Relaxed structures: R-3m PdCoO2(0001) on Im-3m W(111)

7 cells of PdCoO2(0001) on 3 of W(111), with [5-4-10] along [1-21]; the film is strained by +3.8% and +3.8% in the plane and −1.3% along its normal. The learned potential PET-MAD placed the film on the substrate, for up to three pairs of terminations. DFT then relaxed up to 6 Å on each side of the interface, with the rest of the substrate held and the rest of the film rigid, and the same atoms of each slab alone.

The interface (14 Co, 28 O, 14 Pd and 39 W atoms), relaxed in r2SCAN+rVV10:
95
Lattice="0 7.7376 0 -6.7009 -3.8688 0 0 0 35.84" pbc="T T F"
W -4.463 -0.004 6.946
W -6.696 3.865 6.946
W -2.229 3.865 6.946
W -6.694 1.286 7.677
W -2.227 1.286 7.677
W -4.461 5.154 7.677
W -6.697 -1.295 8.464
W -4.463 2.573 8.464
W -2.229 6.442 8.464
W -4.463 -0.002 9.434
W -6.697 3.867 9.434
W -2.23 3.867 9.434
W -6.698 1.288 10.35
W -2.231 1.288 10.35
W -4.464 5.157 10.35
W -6.699 -1.29 11.26
W -4.465 2.579 11.26
W -2.232 6.447 11.26
W -4.467 0 12.183
W 0 0 12.183
W -2.234 3.869 12.183
W -4.468 -2.579 13.103
W -2.234 1.29 13.116
W 0 5.158 13.095
W -4.475 2.573 14
W -0.006 2.588 13.999
W -2.226 6.448 14
W -6.697 -3.858 14.918
W -4.461 -0.009 14.92
W -2.246 3.868 14.92
W -4.471 -2.576 15.811
W -2.236 1.292 15.845
W -0.002 5.158 15.816
W -4.488 2.502 16.747
W -0.059 2.631 16.744
W -2.158 6.471 16.747
W -6.524 -3.738 17.529
W -4.446 -0.224 17.53
W -2.446 3.961 17.532
Pd -0.004 5.157 18.499
Pd -5.729 -1.66 19.244
Pd -4.643 3.611 19.245
Pd -3.049 5.789 19.244
Pd -1.379 -0.026 19.339
Pd -3.807 1.207 19.337
Pd -1.525 2.696 19.338
O -5.736 -1.49 21.34
O -4.784 3.516 21.341
O -0.005 5.157 21.299
O -2.895 5.706 21.34
O -0.968 0.176 21.356
O -3.836 0.745 21.354
O -1.91 2.944 21.355
Co -5.443 0.197 22.245
Co -6.392 2.926 22.245
Co -1.581 4.609 22.245
Co -4.472 -2.581 22.276
Co -2.563 -0.373 22.272
Co -0.637 1.837 22.272
Co -3.514 2.399 22.272
O -6.07 -3.14 23.179
O -4.157 -0.917 23.178
O -2.239 1.288 23.181
O -5.118 1.842 23.169
O -0.318 3.505 23.169
O -3.189 4.052 23.178
O -1.279 6.254 23.169
Pd -6.067 -3.131 25.163
Pd -4.152 -0.92 25.163
Pd -2.238 1.291 25.163
Pd -5.11 1.843 25.163
Pd -0.323 3.501 25.163
Pd -3.195 4.054 25.163
Pd -1.28 6.265 25.163
O -6.066 -3.126 27.131
O -4.151 -0.915 27.131
O -2.237 1.295 27.131
O -5.109 1.848 27.131
O -0.322 3.506 27.131
O -3.194 4.059 27.131
O -1.279 6.27 27.131
Co -5.749 -1.468 28.074
Co -0.962 0.19 28.074
Co -3.834 0.742 28.074
Co -1.92 2.953 28.074
Co -4.792 3.506 28.074
Co -0.005 5.164 28.074
Co -2.877 5.717 28.074
O -4.472 -2.575 28.9
O -2.557 -0.364 28.9
O -5.429 0.189 28.9
O -0.642 1.847 28.9
O -3.514 2.399 28.9
O -6.386 2.952 28.9
O -1.6 4.61 28.9

The strained slab of R-3m PdCoO2(0001) alone (14 Co, 28 O and 14 Pd atoms), relaxed in r2SCAN+rVV10:
56
Lattice="0 7.7376 0 -6.7009 -3.8688 0 0 0 23.04" pbc="T T F"
Pd -5.745 -1.471 6.734
Pd -0.959 0.187 6.734
Pd -3.831 0.74 6.734
Pd -1.916 2.951 6.734
Pd -4.788 3.503 6.734
Pd -0.002 5.162 6.734
Pd -2.874 5.714 6.734
O -5.751 -1.478 8.752
O -0.964 0.18 8.753
O -3.837 0.732 8.753
O -1.922 2.943 8.753
O -4.794 3.496 8.753
O -0.007 5.154 8.753
O -2.88 5.707 8.753
Co -4.475 -2.584 9.668
Co -2.56 -0.373 9.668
Co -5.432 0.179 9.668
Co -0.646 1.838 9.668
Co -3.518 2.39 9.668
Co -6.389 2.943 9.668
Co -1.603 4.601 9.668
O -6.071 -3.137 10.586
O -4.156 -0.926 10.586
O -2.241 1.285 10.586
O -5.113 1.837 10.586
O -0.327 3.496 10.587
O -3.198 4.048 10.586
O -1.284 6.259 10.587
Pd -6.071 -3.135 12.581
Pd -4.156 -0.924 12.581
Pd -2.242 1.286 12.581
Pd -5.114 1.839 12.581
Pd -0.327 3.497 12.581
Pd -3.199 4.05 12.581
Pd -1.285 6.26 12.581
O -6.07 -3.131 14.55
O -4.155 -0.92 14.55
O -2.241 1.291 14.55
O -5.113 1.844 14.55
O -0.326 3.502 14.55
O -3.198 4.054 14.55
O -1.284 6.265 14.55
Co -5.753 -1.473 15.492
Co -0.967 0.185 15.492
Co -3.838 0.738 15.492
Co -1.924 2.949 15.492
Co -4.796 3.501 15.492
Co -0.009 5.159 15.492
Co -2.881 5.712 15.492
O -4.476 -2.579 16.318
O -2.561 -0.369 16.318
O -5.433 0.184 16.318
O -0.647 1.842 16.318
O -3.518 2.395 16.318
O -6.39 2.948 16.318
O -1.604 4.606 16.318
